Relaxed surfaces of SrTiN2 (P4/nmm)

Miller indices refer to the conventional cell with roughly a = 3.9 Å, c = 7.7 Å. A slab's termination, or an adsorbate's site, needn't be the most stable one. Unless it was free, the lattice is the bulk crystal's, which may come from another functional.

A (001) slab with C added as an adsorbate (CN8Sr4Ti4, net moment 2 μB), relaxed in r2SCAN with the first 10 atoms held:
17
Lattice="3.8792 3.8792 0 -3.8792 3.8792 0 0 0 20.6125" pbc="T T F"
Sr 0.97 0.97 6.446
Sr 0.97 4.849 6.446
N -0.97 2.909 6.573
N 2.909 2.909 6.573
Ti -0.97 2.909 8.385
Ti 2.909 2.909 8.385
N -0.97 0.97 9.056
N -2.909 2.909 9.056
N 0.97 2.909 9.056
N -0.97 4.849 9.056
Ti 0.97 0.97 9.69
Ti 0.971 4.849 9.768
N 0.971 0.97 11.599
N 0.971 4.849 11.58
Sr -0.969 2.909 11.958
Sr -0.969 6.789 11.958
C -2.907 4.848 12.881
